Relaxed point defects in ErTa3C4 (Cmmm)

Each is one defect in a periodic cell, named by the atoms that it adds and removes. Nearby atoms may have rearranged, and its site needn't be the most stable one. Unless it was free, the lattice is the bulk crystal's, which may come from another functional.

One C vacancy (C35Er9Ta27), relaxed in r2SCAN:
71
Lattice="0 0 9.6362 0 -9.1138 3.2121 9.7377 -4.5569 0" pbc="T T T"
Ta 4.866 -6.84 1.645
Ta 8.083 -6.8 1.598
C 1.501 -4.589 1.615
C 4.981 -4.558 1.606
C 8.004 -4.545 1.604
Ta 1.651 -2.252 1.572
Ta 4.865 -2.276 1.572
Er 9.735 -13.643 3.209
C 6.497 -11.459 3.212
Ta 3.237 -9.103 3.215
Er 6.512 -9.123 3.211
C 3.245 -6.898 3.213
C 6.495 -6.772 3.206
Er 3.229 -4.555 3.212
Ta 6.492 -4.574 3.218
Ta 0.001 -4.462 3.205
C 0.005 -2.383 3.219
C 3.25 -2.206 3.21
Er 0.004 -0.015 3.209
C 1.739 -9.1 4.824
C 4.757 -9.125 4.818
C 8.238 -9.14 4.809
Ta 4.897 -6.814 4.779
Ta 8.103 -6.83 4.834
C 1.509 -4.578 4.813
C 4.978 -4.556 4.817
C 8.002 -4.568 4.82
Ta 8 -11.43 4.925
Ta 1.747 -6.87 4.922
Ta 1.605 -2.282 4.859
C 6.488 -11.457 6.419
Ta 3.252 -9.15 6.434
Er 6.486 -9.096 6.427
C 3.243 -6.901 6.419
C 0.002 -6.783 6.408
C 6.496 -6.765 6.428
Ta 0.001 -4.578 6.392
Ta 6.491 -4.582 6.424
Er 3.255 -4.538 6.43
C 0.001 -2.35 6.423
C 3.243 -2.208 6.418
Ta 4.909 -11.403 8.02
Ta 8.166 -11.369 8.027
C 1.74 -9.124 8.031
C 4.756 -9.109 8.029
C 8.231 -9.117 8.031
Ta 1.574 -6.819 8.033
Ta 4.84 -6.843 8.033
Ta 8.153 -6.836 8.015
C 1.503 -4.563 8.03
C 4.982 -4.567 8.03
C 7.996 -4.539 8.028
Ta 1.616 -2.27 8.036
Ta 4.838 -2.266 8.069
Er 9.737 -13.668 9.643
C 6.498 -11.454 9.64
C 9.736 -11.326 9.65
Ta 3.243 -9.139 9.627
Er 6.485 -9.089 9.631
C 3.243 -6.9 9.642
C 9.73 -6.863 9.634
C 6.489 -6.757 9.639
Ta 6.496 -4.56 9.629
Er 3.247 -4.547 9.632
C 3.243 -2.211 9.64
Ta 9.737 -9.106 9.666
Ta 7.996 -11.416 11.134
Ta 1.733 -6.856 11.139
C 1.737 -9.099 11.239
C 4.757 -9.114 11.243
C 8.235 -9.147 11.247
